Relaxed structures from a DFT study of these cases:
- tricarbonyl(cycloheptatriene)molybdenum adsorbed on a full inhibitor layer of bis(dimethylamino)dimethylsilane (bound by SiMe2(NMe2)2 + H* → SiC4H12N* + C2H7N; 2.1 per nm²) on amorphous SiO2 with 4.1 OH per nm²
- the reaction [C4H12NSi]* + Mo(cht)(CO)3 → [C4H12NSi]Mo(cht)(CO)2* + CO (Mo(cht)(CO)3 = tricarbonyl(cycloheptatriene)molybdenum) at a full inhibitor layer of bis(dimethylamino)dimethylsilane (bound by SiMe2(NMe2)2 + H* → SiC4H12N* + C2H7N; 2.1 per nm²) on amorphous SiO2 with 4.1 OH per nm²
- the reaction O-H* + Mo(cht)(CO)3 → O-Mo(CO)3(cht·H)* (Mo(cht)(CO)3 = tricarbonyl(cycloheptatriene)molybdenum) at a full inhibitor layer of bis(dimethylamino)dimethylsilane (bound by SiMe2(NMe2)2 + H* → SiC4H12N* + C2H7N; 2.1 per nm²) on amorphous SiO2 with 4.1 OH per nm²
- the reaction Mo(cht)(CO)3 → Mo(cht)(CO)2* + CO (Mo(cht)(CO)3 = tricarbonyl(cycloheptatriene)molybdenum) at a full inhibitor layer of bis(dimethylamino)dimethylsilane (bound by SiMe2(NMe2)2 + H* → SiC4H12N* + C2H7N; 2.1 per nm²) on amorphous SiO2 with 4.1 OH per nm²
- tricarbonyl(cycloheptatriene)molybdenum adsorbed on a full inhibitor layer of bis(dimethylamino)dimethylsilane (bound by SiMe2(NMe2)2 + H* → SiC4H12N* + C2H7N; 2.1 per nm²), less one molecule per cell, on amorphous SiO2 with 4.1 OH per nm²
- the reaction O-H* + Mo(cht)(CO)3 → O-Mo(CO)3(cht·H)* (Mo(cht)(CO)3 = tricarbonyl(cycloheptatriene)molybdenum) at a full inhibitor layer of bis(dimethylamino)dimethylsilane (bound by SiMe2(NMe2)2 + H* → SiC4H12N* + C2H7N; 2.1 per nm²), less one molecule per cell, on amorphous SiO2 with 4.1 OH per nm²
- the reaction Mo(cht)(CO)3 → Mo(cht)(CO)2* + CO (Mo(cht)(CO)3 = tricarbonyl(cycloheptatriene)molybdenum) at a full inhibitor layer of bis(dimethylamino)dimethylsilane (bound by SiMe2(NMe2)2 + H* → SiC4H12N* + C2H7N; 2.1 per nm²), less one molecule per cell, on amorphous SiO2 with 4.1 OH per nm²
- the reaction [C4H12NSi]* + Mo(cht)(CO)3 → [C4H12NSi]Mo(cht)(CO)2* + CO (Mo(cht)(CO)3 = tricarbonyl(cycloheptatriene)molybdenum) at a full inhibitor layer of bis(dimethylamino)dimethylsilane (bound by SiMe2(NMe2)2 + H* → SiC4H12N* + C2H7N; 2.1 per nm²), less one molecule per cell, on amorphous SiO2 with 4.1 OH per nm²

They can include metastable forms and reference structures, such as a clean host or a free molecule. Learned potentials proposed many of the starting structures, and made any amorphous part.

A slab (C22H53MoN3O63Si32), relaxed in r2SCAN+rVV10 with the first 34 atoms held:
174
Lattice="12.0481 0 0 -0.1842 12.0409 0 0 0 30" pbc="T T F"
H 6.495 8.504 6
H 1.397 2.37 6.221
H 5.891 4.253 6.189
H 11.44 11.547 6.235
O 0.269 11.591 6.618
O 0.771 2.226 6.933
O 8.161 3.645 7.092
H 10.633 4.226 7.212
Si 6.606 3.958 7.436
Si 6.571 8.685 7.449
Si 0.771 0.764 7.654
O 7.192 10.182 7.744
H 2.94 4.14 7.884
Si 9.444 3.98 8.027
O 5.941 2.668 8.148
O 7.549 7.546 8.092
O 5.076 8.57 8.086
O 2.237 0.405 8.21
O 6.488 5.182 8.481
O 9.145 0.083 8.704
O 11.695 0.874 8.784
O 9.067 5.368 8.81
O 3.884 10.753 8.875
O 9.703 2.679 8.951
Si 7.654 6.183 8.968
Si 7.948 10.878 9.001
Si 3.326 0.06 9.346
Si 10.2 1.178 9.301
Si 4.285 9.267 9.312
O 8.806 9.659 9.647
O 2.968 8.441 9.835
O 6.863 11.426 10.101
O 5.329 9.28 10.562
O 2.308 11.819 10.685
Si 3.003 4.32 9.329
O 3.016 5.909 9.515
O 4.472 1.163 9.666
Si 5.354 2.522 9.66
O 4.358 3.74 9.988
O 1.765 3.644 10.127
O 7.299 6.482 10.508
Si 2.844 7.046 10.619
O 6.532 2.674 10.774
O 10.359 1.101 10.9
Si 9.24 9.477 11.189
O 1.408 6.821 11.354
O 10.738 10.01 11.361
O 11.749 3.294 11.597
O 4.119 7.082 11.638
O 9.072 3.188 11.709
Si 1.315 3.359 11.656
O 9.047 7.968 11.715
Si 7.134 11.466 11.753
Si 10.468 2.366 11.917
Si 7.632 2.468 11.943
Si 7.706 7.083 11.941
Si 5 8.431 11.945
O 7.921 0.887 12.008
Si 1.992 0.351 12.094
O 8.257 10.376 12.081
O 2.019 1.978 12.163
O 0.286 11.937 12.278
O 6.438 7.946 12.528
O 1.757 4.6 12.639
Si 11.467 10.64 12.653
Si 1.205 6.128 12.819
O 4.051 9.323 12.907
O 8.066 5.891 12.954
O 6.066 11.211 12.962
O 0.424 9.442 13.08
H 5.266 5.189 13.232
O 2.715 11.675 13.213
O 10.705 1.798 13.398
O 7.186 2.855 13.45
O 11.791 6.037 13.523
O 10.376 11.178 13.737
O 1.948 7.224 13.791
Si 3.359 10.376 13.932
H 4.997 3.765 14.235
C 4.887 4.849 14.199
H 3.821 5.083 14.215
Si 1.152 8.595 14.247
Si 10.279 0.611 14.404
H 1.233 2.461 14.408
Si 8.598 5.727 14.475
Si 5.938 11.402 14.628
O 9.383 4.338 14.747
O 8.727 0.939 14.76
Si 7.421 1.916 14.773
O 9.701 6.885 14.781
O 2.262 9.589 14.847
O 6.119 0.979 14.86
Si 11.284 6.659 14.964
O 4.423 10.936 14.966
O -0.052 8.115 15.211
H 4.051 7.509 15.255
C 1.159 2.987 15.366
H 0.19 3.486 15.404
H 1.932 3.765 15.37
H 8.92 3.802 15.419
H 2.543 0.624 15.496
O 7.345 5.915 15.466
Si 5.718 5.725 15.605
H 5.644 8.208 15.568
O 11.177 0.615 15.725
O 6.857 10.661 15.688
H 8.138 8.818 15.845
C 4.959 7.405 15.854
O 7.572 2.871 16.074
H 9.968 10.195 16.09
H 3.416 1.97 16.218
O 11.701 5.78 16.258
C 2.562 1.302 16.358
H 6.777 3.382 16.392
N 1.33 2.073 16.487
H 3.592 4.194 16.537
H 2.298 7.239 16.836
H 9.204 7.825 16.804
C 8.605 8.739 16.829
H 4.677 7.569 16.896
Si 11.941 1.297 17.022
N 5.585 4.689 17.018
C 9.524 9.928 17.048
H 9.374 0.054 17.177
H 10.785 3.469 17.221
H 2.748 0.71 17.255
C 4.201 4.429 17.41
H 1.219 8.502 17.407
C 4.591 10.149 17.545
H 9.684 2.149 17.578
C 1.591 7.503 17.627
H 6.931 7.641 17.599
O 3.485 9.857 17.594
C 6.138 0.679 17.698
C 10.707 2.503 17.725
H 10.357 9.615 17.689
H 0.676 11.161 17.689
C 8.94 11.166 17.67
Si 0.251 6.23 17.75
C 7.541 8.507 17.828
Mo 6.47 10.811 17.843
O 5.757 1.75 17.884
H 7.408 5.229 17.907
H 3.756 5.302 17.91
H 1.338 3.963 17.957
H 9.662 5.381 18.013
H 4.144 3.582 18.096
C 6.382 5.011 18.196
C 0.187 11.988 18.209
C 0.93 4.73 18.619
N 10.965 6.909 18.62
H 2.161 7.552 18.558
H 5.98 5.877 18.749
H 11.366 11.591 18.735
H 10.857 2.671 18.793
H 6.386 4.158 18.881
C 9.843 6.024 18.878
H 1.068 0.329 18.96
C 8.488 11.282 18.964
H 8.936 6.608 19.061
C 7.364 8.992 19.104
H 0.167 4.252 19.235
H 1.725 5.058 19.294
H 8.669 0.218 19.44
H -0.05 8.525 19.476
C 5.464 11.258 19.462
C 7.772 10.254 19.647
C 11.184 7.839 19.711
H 6.663 8.453 19.735
H 10.002 5.374 19.754
H 10.281 8.438 19.881
O 4.811 11.581 20.358
H 11.423 7.335 20.662
H 7.494 10.444 20.676

A slab (C22H53MoN3O63Si32), relaxed in r2SCAN+rVV10 with the first 34 atoms held:
174
Lattice="12.0481 0 0 -0.1842 12.0409 0 0 0 30" pbc="T T F"
H 6.495 8.504 6
H 1.397 2.37 6.221
H 5.891 4.253 6.189
H 11.44 11.547 6.235
O 0.269 11.591 6.618
O 0.771 2.226 6.933
O 8.161 3.645 7.092
H 10.633 4.226 7.212
Si 6.606 3.958 7.436
Si 6.571 8.685 7.449
Si 0.771 0.764 7.654
O 7.192 10.182 7.744
H 2.94 4.14 7.884
Si 9.444 3.98 8.027
O 5.941 2.668 8.148
O 7.549 7.546 8.092
O 5.076 8.57 8.086
O 2.237 0.405 8.21
O 6.488 5.182 8.481
O 9.145 0.083 8.704
O 11.695 0.874 8.784
O 9.067 5.368 8.81
O 3.884 10.753 8.875
O 9.703 2.679 8.951
Si 7.654 6.183 8.968
Si 7.948 10.878 9.001
Si 3.326 0.06 9.346
Si 10.2 1.178 9.301
Si 4.285 9.267 9.312
O 8.806 9.659 9.647
O 2.968 8.441 9.835
O 6.863 11.426 10.101
O 5.329 9.28 10.562
O 2.308 11.819 10.685
Si 2.994 4.308 9.33
O 2.969 5.9 9.495
O 4.47 1.167 9.663
Si 5.353 2.526 9.662
O 4.364 3.753 9.984
O 1.777 3.604 10.14
O 7.308 6.476 10.51
Si 2.826 7.035 10.605
O 6.526 2.659 10.786
O 10.366 1.106 10.901
Si 9.215 9.496 11.211
O 1.398 6.808 11.355
O 10.687 10.065 11.465
O 11.748 3.277 11.601
O 4.13 7.043 11.59
O 9.06 3.193 11.735
Si 1.315 3.327 11.669
O 9.039 7.982 11.717
Si 7.128 11.495 11.714
Si 10.458 2.366 11.925
Si 7.707 7.082 11.945
Si 4.995 8.394 11.918
O 7.966 0.883 11.981
Si 7.626 2.457 11.959
Si 2.019 0.319 12.127
O 8.195 10.366 12.112
O 2.014 1.949 12.191
O 0.323 11.882 12.349
O 6.43 7.939 12.519
O 1.741 4.579 12.642
Si 1.184 6.105 12.82
Si 11.462 10.63 12.764
O 5.951 11.311 12.82
O 4.032 9.265 12.875
O 8.078 5.917 12.976
O 0.346 9.378 13.189
O 2.786 11.638 13.216
H 5.073 5.478 13.269
O 10.685 1.808 13.414
O 7.141 2.775 13.467
O 11.764 6.03 13.523
O 1.956 7.182 13.783
Si 3.368 10.305 13.925
O 10.435 11.212 13.905
H 5.161 3.89 14.02
C 4.86 4.924 14.184
H 3.776 4.948 14.322
Si 1.158 8.523 14.302
Si 10.277 0.679 14.485
Si 8.545 5.807 14.527
Si 5.896 11.395 14.463
H 2.32 2.769 14.607
O 8.68 0.854 14.729
Si 7.406 1.881 14.822
O 9.255 4.389 14.807
O 9.684 6.937 14.845
O 2.285 9.532 14.846
O 6.127 0.89 14.922
H 0.573 2.756 14.893
O 4.514 10.764 14.941
Si 11.263 6.594 14.995
H 7.932 10.566 14.98
O 7.01 10.468 15.249
O 0.022 7.987 15.313
C 1.545 2.571 15.353
O 7.253 6.097 15.445
H 8.79 3.838 15.473
H 4.844 8.01 15.493
H 3.745 1.182 15.643
Si 5.671 5.703 15.653
N 1.651 1.192 15.811
O 11.027 0.915 15.878
O 7.548 2.831 16.094
H 1.675 3.307 16.162
O 11.612 5.623 16.228
C 4.744 7.194 16.214
H 9.394 9.441 16.234
H 11.861 10.19 16.22
H 4.072 3.413 16.266
H 3.676 6.981 16.315
C 2.97 0.911 16.364
H 6.756 3.473 16.415
H 2.896 11.893 16.589
Si 0.349 0.547 16.737
N 5.756 4.479 16.928
H 1.377 10.439 17.004
C 0.337 10.764 16.984
H 8.211 7.593 17.073
C 4.483 3.804 17.193
H 5.108 7.577 17.168
C 9.012 9.57 17.247
H 3.169 1.47 17.291
H 10.33 3.438 17.315
H 9.729 11.55 17.275
H 3.751 4.484 17.645
C 8.222 8.469 17.711
C 4.907 10.087 17.733
Mo 6.814 10.373 17.652
O 3.754 9.928 17.818
H 4.649 2.97 17.873
Si 11.63 5.835 17.878
H 0.603 8.059 17.932
H -0.107 10.488 17.942
C 9.232 10.788 17.855
C 6.454 0.178 17.978
H 7.309 5.434 17.981
H 1.327 4.025 18.064
H 10.907 8.219 18.123
H 8.796 3.594 18.163
C 9.87 3.774 18.248
C 6.368 4.92 18.185
H 1.981 5.645 18.293
O 6.144 1.23 18.367
C 0.23 1.309 18.429
H 0.198 2.395 18.427
C 11.77 7.61 18.392
C 1.125 4.999 18.506
N 10.151 5.183 18.482
H 5.701 5.588 18.745
H 6.572 4.048 18.81
C 7.354 8.438 18.819
H 6.768 7.532 18.918
H 11.402 0.947 18.971
H 1.112 0.998 18.998
H 10.248 3.142 19.064
C 9.04 11.033 19.328
H 9.443 0.037 19.547
H 11.904 7.67 19.476
H 1.077 4.873 19.591
C 7.019 9.483 19.721
C 7.599 10.765 19.706
C 9.645 5.621 19.771
H 8.576 5.402 19.853
H 9.77 6.697 19.893
H 9.736 10.422 19.922
H 6.162 9.302 20.36
H 7.141 11.491 20.369
H 10.14 5.113 20.616
C 8.105 2.175 20.926
O 7.4 3.031 21.119

A slab (C21H53MoN3O62Si32), relaxed in r2SCAN+rVV10 with the first 34 atoms held:
172
Lattice="12.0481 0 0 -0.1842 12.0409 0 0 0 30" pbc="T T F"
H 6.495 8.504 6
H 1.397 2.37 6.221
H 5.891 4.253 6.189
H 11.44 11.547 6.235
O 0.269 11.591 6.618
O 0.771 2.226 6.933
O 8.161 3.645 7.092
H 10.633 4.226 7.212
Si 6.606 3.958 7.436
Si 6.571 8.685 7.449
Si 0.771 0.764 7.654
O 7.192 10.182 7.744
H 2.94 4.14 7.884
Si 9.444 3.98 8.027
O 5.941 2.668 8.148
O 7.549 7.546 8.092
O 5.076 8.57 8.086
O 2.237 0.405 8.21
O 6.488 5.182 8.481
O 9.145 0.083 8.704
O 11.695 0.874 8.784
O 9.067 5.368 8.81
O 3.884 10.753 8.875
O 9.703 2.679 8.951
Si 7.654 6.183 8.968
Si 7.948 10.878 9.001
Si 3.326 0.06 9.346
Si 10.2 1.178 9.301
Si 4.285 9.267 9.312
O 8.806 9.659 9.647
O 2.968 8.441 9.835
O 6.863 11.426 10.101
O 5.329 9.28 10.562
O 2.308 11.819 10.685
Si 2.995 4.308 9.33
O 2.971 5.9 9.495
O 4.47 1.167 9.663
Si 5.353 2.526 9.662
O 4.365 3.753 9.984
O 1.778 3.604 10.139
O 7.31 6.475 10.511
Si 2.827 7.035 10.605
O 6.526 2.659 10.786
O 10.365 1.106 10.901
Si 9.214 9.495 11.212
O 1.397 6.807 11.354
O 10.686 10.064 11.467
O 11.748 3.279 11.598
O 4.13 7.043 11.591
O 9.06 3.194 11.732
Si 1.315 3.327 11.668
O 9.038 7.982 11.718
Si 7.127 11.496 11.714
Si 10.458 2.369 11.923
Si 7.706 7.081 11.946
Si 4.994 8.395 11.918
O 7.965 0.884 11.984
Si 7.626 2.458 11.959
Si 2.017 0.318 12.126
O 8.194 10.367 12.112
O 2.012 1.948 12.19
O 0.321 11.881 12.349
O 6.43 7.939 12.519
O 1.743 4.579 12.641
Si 1.185 6.104 12.819
Si 11.46 10.63 12.767
O 5.948 11.311 12.817
O 4.033 9.266 12.876
O 8.075 5.92 12.981
O 0.341 9.378 13.196
O 2.783 11.637 13.215
H 5.085 5.469 13.289
O 10.686 1.812 13.412
O 7.143 2.78 13.467
O 11.766 6.027 13.522
O 1.957 7.182 13.779
Si 3.367 10.305 13.926
O 10.434 11.216 13.906
H 5.154 3.885 14.049
C 4.864 4.923 14.207
H 3.78 4.959 14.341
Si 1.159 8.521 14.304
Si 10.279 0.684 14.484
Si 8.546 5.809 14.532
Si 5.893 11.399 14.46
H 2.339 2.763 14.613
O 8.683 0.861 14.733
Si 7.407 1.886 14.822
O 9.256 4.39 14.807
O 9.687 6.938 14.845
O 2.286 9.529 14.846
O 6.128 0.894 14.916
H 0.588 2.744 14.876
O 4.51 10.771 14.94
Si 11.265 6.59 14.995
H 7.927 10.566 14.981
O 7.005 10.47 15.247
C 1.555 2.567 15.35
O 0.028 7.979 15.317
H 8.796 3.842 15.479
O 7.26 6.098 15.457
H 4.869 8.017 15.515
H 3.759 1.188 15.677
Si 5.679 5.704 15.672
N 1.662 1.192 15.818
O 11.035 0.923 15.874
O 7.545 2.833 16.097
H 1.67 3.309 16.155
O 11.608 5.614 16.226
C 4.755 7.198 16.23
H 11.861 10.196 16.18
H 4.04 3.461 16.32
H 3.685 6.993 16.32
H 9.417 9.519 16.269
C 2.975 0.922 16.391
H 6.752 3.463 16.427
H 2.903 11.906 16.627
Si 0.354 0.542 16.732
N 5.762 4.485 16.953
H 1.363 10.424 16.996
C 0.326 10.756 16.961
H 8.263 7.649 17.1
C 4.468 3.857 17.238
H 5.113 7.572 17.189
H 3.16 1.491 17.313
H 10.346 3.411 17.33
C 9.016 9.646 17.275
H 9.687 11.641 17.291
Mo 6.791 10.392 17.647
H 3.762 4.569 17.679
C 8.245 8.528 17.733
C 4.89 10.076 17.727
O 3.739 9.906 17.828
C 6.381 0.189 17.93
H 4.608 3.03 17.933
Si 11.613 5.824 17.877
H 0.582 8.05 17.939
H -0.14 10.473 17.906
C 9.197 10.875 17.872
H 7.35 5.41 17.981
H 1.315 4.021 18.061
H 10.884 8.206 18.114
H 8.817 3.538 18.192
C 6.401 4.918 18.2
O 6.036 1.24 18.289
C 9.887 3.746 18.263
H 1.958 5.64 18.325
C 0.243 1.28 18.436
C 11.745 7.6 18.391
H 0.226 2.366 18.455
C 1.102 4.987 18.516
N 10.133 5.167 18.475
H 6.594 4.044 18.827
H 5.756 5.604 18.765
C 7.369 8.482 18.834
H 6.807 7.561 18.935
H 1.122 0.947 18.996
H 11.412 0.918 18.973
H 10.29 3.137 19.084
C 8.972 11.142 19.338
H 9.334 0.16 19.53
H 11.868 7.659 19.476
H 1.04 4.844 19.599
C 7.001 9.525 19.726
C 7.537 10.827 19.702
C 9.639 5.606 19.77
H 8.585 5.331 19.883
H 9.709 6.689 19.865
H 9.685 10.576 19.956
H 6.149 9.322 20.365
H 7.045 11.541 20.355
H 10.18 5.143 20.612

A slab (C12H45N3O60Si32), relaxed in r2SCAN+rVV10 with the first 34 atoms held:
152
Lattice="12.0481 0 0 -0.1842 12.0409 0 0 0 27.5" pbc="T T F"
H 6.495 8.504 6
H 1.397 2.37 6.221
H 5.891 4.253 6.189
H 11.44 11.547 6.235
O 0.269 11.591 6.618
O 0.771 2.226 6.933
O 8.161 3.645 7.092
H 10.633 4.226 7.212
Si 6.606 3.958 7.436
Si 6.571 8.685 7.449
Si 0.771 0.764 7.654
O 7.192 10.182 7.743
H 2.94 4.14 7.884
Si 9.444 3.98 8.027
O 5.941 2.668 8.148
O 7.549 7.546 8.092
O 5.076 8.57 8.086
O 2.237 0.405 8.21
O 6.488 5.182 8.481
O 9.145 0.083 8.704
O 11.695 0.874 8.784
O 9.067 5.368 8.81
O 3.884 10.753 8.875
O 9.703 2.679 8.951
Si 7.654 6.183 8.968
Si 7.948 10.878 9
Si 3.326 0.06 9.347
Si 10.2 1.178 9.301
Si 4.285 9.267 9.312
O 8.806 9.659 9.647
O 2.968 8.441 9.835
O 6.863 11.426 10.101
O 5.329 9.28 10.562
O 2.308 11.819 10.685
Si 3.012 4.297 9.334
O 3.034 5.894 9.463
O 4.474 1.159 9.66
Si 5.364 2.511 9.663
O 4.376 3.735 9.994
O 1.795 3.621 10.168
O 7.312 6.461 10.52
Si 2.861 7.022 10.574
O 6.545 2.62 10.779
O 10.348 1.102 10.905
Si 9.189 9.474 11.214
O 1.419 6.792 11.277
O 10.67 10.026 11.449
O 11.733 3.263 11.589
O 4.137 7.033 11.591
Si 1.299 3.325 11.686
O 9.012 7.966 11.741
Si 7.097 11.49 11.704
O 9.044 3.163 11.812
Si 4.98 8.398 11.917
O 7.968 0.854 12.031
Si 10.457 2.345 11.955
Si 7.604 2.426 11.992
Si 7.676 7.07 11.966
Si 2.002 0.305 12.129
O 8.149 10.34 12.109
O 1.986 1.94 12.221
O 0.304 11.86 12.328
O 6.413 7.954 12.524
O 1.687 4.589 12.664
Si 1.152 6.134 12.739
Si 11.426 10.62 12.746
O 5.847 11.345 12.723
O 3.992 9.264 12.857
O 7.995 5.926 13.041
O 0.308 9.391 13.232
O 11.671 6.19 13.279
O 2.734 11.622 13.257
O 10.743 1.786 13.438
O 7.025 2.737 13.473
O 1.912 7.181 13.743
O 10.337 11.204 13.814
Si 3.354 10.283 13.943
H 5.025 4.577 14.293
Si 1.128 8.513 14.317
H 7.849 10.174 14.287
Si 5.92 11.305 14.376
Si 10.255 0.65 14.473
Si 8.502 5.769 14.576
O 8.699 0.972 14.773
Si 7.34 1.857 14.829
O 9.154 4.311 14.792
Si 11.273 6.554 14.839
H 4.383 7.057 14.829
O 9.688 6.853 14.871
O 2.277 9.497 14.869
O 7.109 10.337 14.882
O 4.529 10.725 14.941
O 6.157 0.764 14.956
H 4.425 3.082 15.017
C 4.514 4.163 15.164
H 3.502 4.587 15.206
O 0.007 7.923 15.324
H 8.716 3.796 15.496
O 7.29 6.06 15.58
H 5.355 8.285 15.649
O 11.784 5.369 15.778
C 4.799 7.355 15.794
O 11.065 0.7 15.86
O 7.368 2.82 16.118
H 10.19 9.542 16.146
H 1.637 0.784 16.171
H 6.588 3.483 16.227
N 5.28 4.443 16.388
Si 5.939 6.078 16.492
H 3.961 7.574 16.46
H 1.647 3.292 16.595
H 2.604 11.541 16.572
H 8.869 10.569 16.717
C 1.895 0.03 16.915
H 0.06 2.613 16.877
C 9.883 10.224 16.94
N 0.616 11.132 17.085
Si 11.029 11.675 17.125
H 2.321 6.122 17.186
C 0.796 3.309 17.281
Si 0.145 5.037 17.347
H 4.519 2.767 17.395
H 1.866 9.509 17.506
C 4.637 3.843 17.56
H 8.93 4.637 17.623
H 10.067 3.3 17.819
H 3.645 4.264 17.758
H 1.15 7.273 17.795
H 2.161 0.549 17.85
C 1.471 6.235 17.864
H 9.827 9.653 17.87
C 0.989 10.013 17.927
H 0.175 9.287 17.972
H 9.669 6.945 18.149
H 1.135 2.941 18.251
C 9.733 4.24 18.259
C 6.393 6.441 18.252
H 6.921 7.397 18.285
H 5.259 3.982 18.444
N 10.834 5.178 18.387
H 9.704 0.884 18.632
C 10.747 0.557 18.677
H 7.052 5.684 18.682
H 11.367 1.435 18.855
H 1.82 6.045 18.882
H 5.509 6.529 18.888
C 10.376 6.475 18.852
H 11.216 7.155 18.994
H 1.242 10.314 18.957
H 9.297 4.016 19.241
H 10.661 11.94 19.545
H 9.862 6.372 19.815

A slab (C22H53MoN3O63Si32), relaxed in r2SCAN+rVV10 with the first 34 atoms held:
174
Lattice="12.0481 0 0 -0.1842 12.0409 0 0 0 30" pbc="T T F"
H 6.495 8.504 6
H 1.397 2.37 6.221
H 5.891 4.253 6.189
H 11.44 11.547 6.236
O 0.269 11.591 6.618
O 0.771 2.226 6.933
O 8.161 3.645 7.092
H 10.633 4.226 7.212
Si 6.606 3.958 7.436
Si 6.571 8.685 7.449
Si 0.771 0.764 7.654
O 7.192 10.182 7.744
H 2.94 4.14 7.884
Si 9.444 3.98 8.027
O 5.941 2.668 8.148
O 7.549 7.546 8.092
O 5.076 8.57 8.086
O 2.237 0.405 8.21
O 6.488 5.182 8.481
O 9.145 0.083 8.704
O 11.695 0.874 8.784
O 9.067 5.368 8.81
O 3.884 10.753 8.875
O 9.703 2.679 8.951
Si 7.654 6.183 8.968
Si 7.948 10.878 9.001
Si 3.326 0.06 9.346
Si 10.2 1.178 9.301
Si 4.285 9.267 9.312
O 8.806 9.659 9.647
O 2.968 8.441 9.835
O 6.863 11.426 10.101
O 5.329 9.28 10.562
O 2.308 11.819 10.685
Si 3.011 4.297 9.336
O 3.017 5.893 9.473
O 4.473 1.161 9.661
Si 5.365 2.512 9.664
O 4.38 3.74 9.993
O 1.799 3.611 10.17
O 7.301 6.468 10.514
Si 2.856 7.024 10.583
O 6.549 2.62 10.778
O 10.358 1.104 10.904
Si 9.193 9.473 11.213
O 1.421 6.797 11.305
O 10.675 10.021 11.455
O 11.742 3.264 11.602
O 4.139 7.034 11.591
Si 1.309 3.321 11.691
O 9.012 7.963 11.733
Si 7.102 11.489 11.704
O 9.054 3.161 11.811
Si 4.98 8.401 11.919
O 7.979 0.852 12.022
Si 10.465 2.342 11.959
Si 7.614 2.423 11.987
Si 7.67 7.076 11.957
Si 2.008 0.301 12.132
O 8.153 10.339 12.109
O 1.993 1.935 12.227
O 0.311 11.853 12.333
O 6.414 7.963 12.522
O 1.712 4.583 12.667
O 5.856 11.347 12.727
Si 1.171 6.125 12.765
Si 11.434 10.612 12.752
O 3.993 9.264 12.859
O 7.977 5.923 13.022
O 0.319 9.38 13.23
O 11.701 6.145 13.339
O 2.742 11.622 13.26
O 10.748 1.78 13.442
O 7.041 2.728 13.469
O 1.927 7.176 13.768
O 10.35 11.196 13.826
Si 3.363 10.285 13.949
H 5.169 4.78 14.147
Si 1.139 8.515 14.326
H 7.861 10.17 14.286
Si 5.933 11.304 14.381
Si 10.269 0.645 14.484
Si 8.489 5.81 14.558
H 4.492 3.246 14.708
O 8.712 0.968 14.782
Si 7.353 1.852 14.829
O 9.14 4.359 14.811
O 9.675 6.904 14.811
C 4.599 4.308 14.95
Si 11.252 6.578 14.866
O 2.287 9.499 14.874
O 7.126 10.34 14.885
O 4.542 10.722 14.942
O 6.169 0.763 14.964
H 3.597 4.753 14.975
H 4.348 7.252 15.065
O 0.01 7.935 15.33
H 8.625 3.813 15.442
O 7.285 6.141 15.557
O 11.084 0.703 15.867
O 11.638 5.434 15.91
H 5.464 8.357 15.869
C 4.858 7.458 16.01
H 1.669 0.782 16.092
O 7.374 2.849 16.093
H 6.575 3.515 16.154
N 5.295 4.462 16.237
H 10.217 9.553 16.215
H 1.595 3.326 16.291
Si 5.968 6.07 16.519
H 2.656 11.563 16.513
H 2.255 6.302 16.58
C 1.943 0.048 16.85
H 0.028 2.714 16.769
H 4.096 7.683 16.758
H 8.912 10.602 16.784
C 9.926 10.252 17
N 0.677 11.137 17.049
H 4.443 2.733 17.078
C 0.865 3.326 17.108
Si 11.097 11.689 17.136
H 9.693 4.346 17.205
C 4.548 3.797 17.312
Si 0.336 5.076 17.341
H 3.549 4.215 17.447
C 1.725 6.283 17.538
H 9.929 6.721 17.511
H 1.952 9.548 17.54
H 1.382 7.298 17.735
H 2.211 0.588 17.772
H 9.878 9.701 17.944
C 1.075 10.064 17.945
H 1.335 2.863 17.971
H 0.27 9.332 18.042
C 10.03 4.236 18.239
H 5.082 3.881 18.257
H 2.431 6.004 18.319
C 6.495 6.181 18.292
H 10.425 3.234 18.383
H 7.086 7.089 18.436
C 10.445 6.586 18.469
N 11.071 5.246 18.561
H 7.115 5.327 18.575
H 11.2 7.364 18.583
C 10.905 0.581 18.709
H 9.885 0.975 18.703
H 11.597 1.408 18.883
H 9.17 4.366 18.892
H 5.643 6.226 18.974
H 1.338 10.418 18.953
H 9.714 6.703 19.271
H 10.805 11.94 19.56
O 2.652 3.762 19.912
C 1.602 4.218 20.169
C 0.956 6.663 20.583
O 1.588 7.637 20.613
Mo -0.056 4.993 20.719
H 8.821 4.813 20.759
C 5.965 3.239 20.861
H 9.839 2.694 20.997
O 5.754 4.247 21.315
C 10.317 3.513 21.523
C 9.656 4.784 21.453
H 9.384 6.839 21.737
H 11.889 2.198 22.042
C 9.98 5.982 22.033
C 11.538 3.219 22.156
C 0.395 4.12 22.778
C 0.207 5.508 22.908
H 1.372 3.711 23.009
C 10.923 6.168 23.188
H 1.078 6.052 23.259
H 11.092 7.236 23.331
H 10.476 5.792 24.119
